Relaxed structures: P63mc InN(11-20) on R3m BaTiO3(11-20)

2 cells of InN(11-20) on 3 of BaTiO3(11-20), with [0001] along [1-102]; the film is strained by −1.0% and −2.1% in the plane and +1.7% along its normal. The learned potential PET-MAD placed the film on the substrate, for up to three pairs of terminations. DFT then relaxed up to 6 Å on each side of the interface, with the rest of the substrate held and the rest of the film rigid, and the same atoms of each slab alone.

The interface (21 Ba, 52 In, 52 N, 63 O and 21 Ti atoms), relaxed in r2SCAN+rVV10:
209
Lattice="0.0153 5.6645 0 -12.0047 0 0 0 0 56" pbc="T T F"
O -10.03 4.232 6.827
O -6.028 4.232 6.827
O -2.026 4.232 6.827
Ba -8.007 5.642 7.859
Ba -4.006 5.642 7.859
Ba -0.004 5.642 7.859
O -8.044 2.667 8.002
O -4.043 2.667 8.002
O -0.041 2.667 8.002
Ti -10 3.031 8.082
Ti -5.999 3.031 8.082
Ti -1.997 3.031 8.082
O -10.047 1.244 9.342
O -6.046 1.244 9.342
O -2.044 1.244 9.342
O -10.034 4.158 9.493
O -6.033 4.158 9.493
O -2.031 4.158 9.493
Ti -9.947 0.079 10.8
Ti -5.945 0.079 10.8
Ti -1.943 0.079 10.8
O -8.064 5.612 10.804
O -4.062 5.612 10.804
O -0.061 5.612 10.804
Ba -7.998 2.823 10.857
Ba -3.997 2.823 10.857
Ba 0.005 2.823 10.857
O -10.043 1.338 12.221
O -6.042 1.338 12.221
O -2.04 1.338 12.221
O -10.036 4.17 12.257
O -6.034 4.17 12.257
O -2.032 4.17 12.257
O -8.064 2.771 13.652
O -4.062 2.771 13.652
O -0.06 2.771 13.652
Ti -9.958 2.886 13.652
Ti -5.956 2.886 13.652
Ti -1.955 2.886 13.652
Ba -7.99 5.661 13.652
Ba -3.989 5.661 13.652
Ba 0.013 5.661 13.652
O -10.036 4.17 15.048
O -6.034 4.17 15.048
O -2.032 4.17 15.048
O -10.043 1.338 15.083
O -6.042 1.338 15.083
O -2.04 1.338 15.083
Ti -9.966 0.054 16.479
Ti -5.964 0.054 16.479
Ti -1.962 0.054 16.479
Ba -7.998 2.829 16.479
Ba -3.997 2.829 16.479
Ba 0.005 2.829 16.479
O -8.056 5.604 16.479
O -4.054 5.604 16.479
O -0.053 5.604 16.479
O -10.043 1.338 17.875
O -6.042 1.338 17.875
O -2.04 1.338 17.875
O -10.036 4.17 17.91
O -6.034 4.17 17.91
O -2.032 4.17 17.91
O -8.064 2.771 19.306
O -4.062 2.771 19.306
O -0.06 2.771 19.306
Ti -9.958 2.886 19.306
Ti -5.956 2.886 19.306
Ti -1.955 2.886 19.306
Ba -7.99 5.661 19.306
Ba -3.989 5.661 19.306
Ba 0.013 5.661 19.306
O -10.052 1.367 20.681
O -10.04 4.209 20.72
O -6.023 4.165 20.695
O -2.032 4.167 20.668
O -6.04 1.346 20.758
O -2.045 1.351 20.813
Ti -9.967 0.001 22.022
Ba -7.909 2.849 22.07
Ba -0.088 2.852 22.064
O -8.082 5.633 22.107
Ti -5.915 0.095 22.184
Ba -3.982 2.835 22.19
O -0.057 5.643 22.176
O -4.046 5.651 22.166
Ti -1.967 0.058 22.28
O -10.03 1.532 23.365
O -2.117 4.151 23.497
O -6.066 1.297 23.582
O -5.954 4.17 23.59
O -10.033 4.438 23.579
O -2.009 1.324 23.721
Ti -9.951 2.807 24.645
O -8.079 2.934 24.791
O -11.957 2.973 24.783
Ba -8.13 0.139 24.864
Ba -11.831 0.118 25.029
Ba -4.056 0.019 25.123
Ti -1.702 2.991 25.121
Ti -6.159 3.137 25.127
O -4.324 2.673 25.503
O -1.74 4.538 25.998
O -10.104 1.732 26.087
O -6.303 4.524 26.221
N -1.672 1.993 27.114
N -9.361 4.737 27.427
N -7.153 1.856 27.469
In -3.66 2.841 27.611
In -9.146 2.644 27.705
N -3.797 4.923 27.748
In -1.851 5.63 27.826
In -7.373 5.444 27.872
In -0.515 2.65 29.053
N -0.506 4.808 29.241
In -10.445 5.446 29.152
N -10.487 1.948 29.259
N -4.421 1.983 29.425
In -6.465 2.579 29.401
N -6.513 4.702 29.615
In -4.55 5.508 29.575
N -1.372 1.993 31.009
In -9.592 2.631 31.109
N -9.632 4.79 31.085
In -1.386 5.49 31.122
N -7.543 1.947 31.169
In -3.419 2.659 31.185
N -3.41 4.804 31.239
In -7.609 5.464 31.248
N -10.482 1.962 32.942
N -4.48 1.962 32.942
In -6.514 2.638 32.942
In -0.512 2.638 32.942
N -6.517 4.794 32.942
N -0.515 4.794 32.942
In -10.482 5.469 32.942
In -4.479 5.469 32.942
N -7.481 1.962 34.741
N -1.479 1.962 34.741
In -9.515 2.638 34.742
In -3.513 2.638 34.742
N -9.519 4.794 34.741
N -3.516 4.794 34.741
In -7.481 5.469 34.741
In -1.478 5.469 34.741
N -10.482 1.962 36.541
N -4.48 1.962 36.541
In -6.514 2.638 36.541
In -0.512 2.638 36.541
N -6.517 4.794 36.541
N -0.515 4.794 36.541
In -10.482 5.469 36.541
In -4.479 5.469 36.541
N -7.481 1.962 38.34
N -1.479 1.962 38.34
In -9.515 2.638 38.34
In -3.513 2.638 38.34
N -9.519 4.794 38.34
N -3.516 4.794 38.34
In -7.481 5.469 38.34
In -1.478 5.469 38.34
N -10.482 1.962 40.14
N -4.48 1.962 40.14
In -6.514 2.638 40.14
In -0.512 2.638 40.14
N -6.517 4.794 40.139
N -0.515 4.794 40.139
In -10.482 5.469 40.139
In -4.479 5.469 40.139
N -7.481 1.962 41.939
N -1.479 1.962 41.939
In -9.515 2.638 41.939
In -3.513 2.638 41.939
N -9.519 4.794 41.939
N -3.516 4.794 41.939
In -7.481 5.469 41.939
In -1.478 5.469 41.939
N -10.482 1.962 43.738
N -4.48 1.962 43.738
In -6.514 2.638 43.738
In -0.512 2.638 43.738
N -6.517 4.794 43.738
N -0.515 4.794 43.738
In -10.482 5.469 43.738
In -4.479 5.469 43.738
N -7.469 1.971 45.545
N -1.467 1.971 45.545
In -9.505 2.648 45.51
In -3.503 2.648 45.51
N -9.528 4.804 45.545
N -3.526 4.804 45.545
In -7.492 5.48 45.511
In -1.489 5.48 45.511
N -10.471 1.962 47.326
N -4.468 1.962 47.326
N -6.524 4.793 47.326
N -0.522 4.793 47.326
In -6.489 2.642 47.368
In -0.487 2.642 47.368
In -10.507 5.474 47.369
In -4.505 5.474 47.369
In -9.32 2.783 48.921
In -3.318 2.783 48.921
In -7.674 5.616 48.92
In -1.672 5.616 48.92
N -7.423 1.974 49.173
N -1.42 1.974 49.173
N -9.573 4.809 49.173
N -3.571 4.809 49.173

The strained slab of P63mc InN(11-20) alone (52 In and 52 N atoms), relaxed in r2SCAN+rVV10:
104
Lattice="0.0153 5.6645 0 -12.0047 0 0 0 0 35.84" pbc="T T F"
N -7.429 2.018 7.09
N -1.427 2.018 7.09
N -9.569 4.853 7.088
N -3.566 4.853 7.088
In -9.339 2.815 7.315
In -3.337 2.815 7.315
In -7.656 5.646 7.314
In -1.654 5.646 7.314
N -10.476 1.997 8.933
N -4.474 1.998 8.933
In -6.496 2.678 8.895
In -0.494 2.678 8.895
N -6.521 4.829 8.933
N -0.519 4.829 8.933
In -10.501 5.511 8.894
In -4.499 5.511 8.894
N -7.47 2.006 10.723
N -1.468 2.006 10.723
In -9.507 2.683 10.742
In -3.505 2.683 10.742
N -9.529 4.839 10.722
N -3.527 4.839 10.722
In -7.491 5.515 10.741
In -1.489 5.515 10.741
N -10.483 1.999 12.523
N -4.481 1.999 12.523
In -6.515 2.675 12.523
In -0.513 2.675 12.523
N -6.519 4.832 12.523
N -0.516 4.832 12.523
In -10.483 5.506 12.523
In -4.48 5.506 12.523
N -7.482 1.999 14.323
N -1.48 1.999 14.323
In -9.516 2.675 14.323
In -3.514 2.675 14.323
N -9.52 4.832 14.322
N -3.517 4.832 14.322
In -7.482 5.506 14.322
In -1.479 5.506 14.322
N -10.483 1.999 16.122
N -4.481 1.999 16.122
In -6.515 2.675 16.122
In -0.513 2.675 16.122
N -6.519 4.832 16.122
N -0.516 4.832 16.122
In -10.483 5.506 16.122
In -4.48 5.506 16.122
N -7.482 1.999 17.922
N -1.48 1.999 17.922
In -9.516 2.675 17.922
In -3.514 2.675 17.922
N -9.52 4.832 17.921
N -3.517 4.832 17.921
In -7.482 5.506 17.921
In -1.479 5.506 17.921
N -10.483 1.999 19.721
N -4.481 1.999 19.721
In -6.515 2.675 19.721
In -0.513 2.675 19.721
N -6.519 4.832 19.721
N -0.516 4.832 19.721
In -10.483 5.506 19.721
In -4.48 5.506 19.721
N -7.482 1.999 21.52
N -1.48 1.999 21.52
In -9.516 2.675 21.52
In -3.514 2.675 21.52
N -9.52 4.832 21.52
N -3.517 4.832 21.52
In -7.482 5.506 21.52
In -1.479 5.506 21.52
N -10.483 1.999 23.32
N -4.481 1.999 23.32
In -6.515 2.675 23.32
In -0.513 2.675 23.32
N -6.519 4.832 23.319
N -0.516 4.832 23.319
In -10.483 5.506 23.319
In -4.48 5.506 23.319
N -7.47 2.009 25.126
N -1.468 2.009 25.126
In -9.506 2.685 25.092
In -3.504 2.685 25.092
N -9.53 4.841 25.127
N -3.527 4.841 25.127
In -7.493 5.517 25.092
In -1.49 5.517 25.092
N -10.472 1.999 26.907
N -4.47 1.999 26.907
In -6.49 2.679 26.949
In -0.488 2.679 26.949
N -6.525 4.831 26.907
N -0.523 4.831 26.907
In -10.508 5.512 26.95
In -4.506 5.512 26.95
In -9.321 2.821 28.502
In -3.319 2.821 28.502
In -7.675 5.653 28.501
In -1.673 5.653 28.501
N -7.423 2.012 28.754
N -1.421 2.012 28.754
N -9.574 4.846 28.754
N -3.572 4.846 28.754
